Relaxed structures: Ge/Si0.53125Ge0.46875 on Ge(110)

Each layer is strained to the substrate's lattice, and an alloy is one quasirandom cell.

A superlattice of the two layers (Ge94Si34), relaxed in r2SCAN:
128
Lattice="7.9903 0 0 0 11.3 0 0 0 31.4701" pbc="T T T"
Ge 0.001 0.02 0.989
Ge 3.994 0.02 0.99
Ge 1.997 4.215 0.959
Ge 5.993 4.215 0.973
Ge 3.996 5.643 0.98
Ge 7.989 5.643 0.985
Ge 1.998 9.898 1.009
Ge 5.992 9.896 0.995
Ge 0 1.413 2.998
Ge 3.995 1.413 2.999
Ge 1.997 2.828 2.983
Ge 5.992 2.827 2.993
Ge 0 7.056 2.987
Ge 3.995 7.056 2.984
Ge 1.997 8.475 2.998
Ge 5.993 8.476 2.989
Ge 1.997 4.239 4.984
Ge 5.992 4.238 4.992
Ge -0.001 5.652 4.991
Ge 3.995 5.652 4.991
Ge 1.997 9.881 5
Ge 5.992 9.882 4.992
Ge 0 11.297 4.994
Ge 3.994 11.297 4.994
Ge 0 1.41 6.993
Ge 3.995 1.41 6.991
Ge 1.997 2.825 6.986
Ge 5.992 2.825 6.993
Ge -0.001 7.06 6.994
Ge 3.995 7.059 6.996
Ge 1.997 8.473 6.999
Ge 5.992 8.473 6.992
Ge 0 0 8.993
Ge 3.995 0 8.991
Ge 1.997 4.233 8.99
Ge 5.992 4.233 8.997
Ge 0 5.647 8.992
Ge 3.995 5.648 8.998
Ge 1.997 9.886 8.997
Ge 5.992 9.886 8.989
Ge 0 1.407 10.996
Ge 3.995 1.409 10.992
Ge 1.997 2.823 10.991
Ge 5.993 2.824 11.001
Ge -0.001 7.06 10.991
Ge 3.995 7.061 10.999
Ge 1.997 8.475 10.996
Ge 5.993 8.475 10.986
Ge 1.998 4.239 12.989
Ge 5.992 4.236 13.004
Ge 0.001 5.653 12.993
Ge 3.994 5.654 13.005
Ge 1.999 9.877 13.002
Ge 5.991 9.878 12.987
Ge 3.996 11.297 12.99
Ge 7.989 11.298 13
Ge 0 1.42 14.996
Ge 3.994 1.409 14.987
Ge 2.003 2.833 14.989
Ge 5.986 2.845 15.023
Ge 3.996 7.03 15.036
Ge 0.001 7.053 15.001
Ge 2.003 8.479 15.017
Ge 5.988 8.465 14.984
Ge 2.026 4.234 17.003
Si 5.965 4.232 16.992
Si 4.024 5.621 16.999
Ge 7.96 5.619 16.994
Si 1.998 9.887 16.958
Ge 5.993 9.89 16.968
Ge 0.032 11.295 16.99
Ge 3.964 11.294 16.989
Si 3.996 1.449 18.913
Si 7.989 1.455 18.909
Si 2.001 2.791 18.938
Si 5.988 2.794 18.874
Si 0.001 7.048 18.923
Si 3.996 7.026 18.901
Ge 2.002 8.427 18.865
Ge 5.99 8.427 18.934
Si 4.026 0.019 20.789
Si 7.96 0.021 20.789
Si 1.999 4.245 20.812
Ge 5.993 4.249 20.808
Si 0.031 5.617 20.793
Si 3.966 5.615 20.793
Ge 2.002 9.956 20.796
Si 5.989 9.952 20.801
Ge 3.996 1.454 22.725
Ge 7.989 1.461 22.729
Si 2.002 2.849 22.721
Ge 0.002 7.049 22.724
Ge 3.996 7.027 22.748
Ge 5.989 8.491 22.711
Si 5.988 2.85 22.773
Ge 2.003 8.492 22.767
Ge 0.033 0.013 24.721
Ge 3.963 0.013 24.723
Ge 2.026 4.217 24.708
Si 5.965 4.215 24.703
Si 4.026 5.618 24.715
Ge 7.959 5.617 24.721
Si 1.998 9.896 24.706
Ge 5.993 9.898 24.71
Si -0.001 1.46 26.647
Si 5.988 2.796 26.602
Si 3.996 7.02 26.623
Ge 2.002 8.427 26.605
Si 3.996 1.452 26.655
Si 2.002 2.796 26.666
Si 0.001 7.044 26.655
Ge 5.989 8.428 26.674
Si 4.025 0.018 28.529
Si 7.961 0.019 28.52
Si 1.998 4.246 28.545
Ge 5.993 4.25 28.533
Si 0.029 5.615 28.528
Si 3.967 5.613 28.517
Ge 2 9.96 28.533
Si 5.991 9.954 28.543
Ge 3.995 7.056 30.445
Ge 3.997 1.456 30.464
Ge 7.989 1.454 30.46
Si 1.997 2.842 30.453
Si 5.993 2.831 30.481
Ge 0.001 7.055 30.453
Ge 1.997 8.485 30.487
Ge 5.993 8.498 30.456
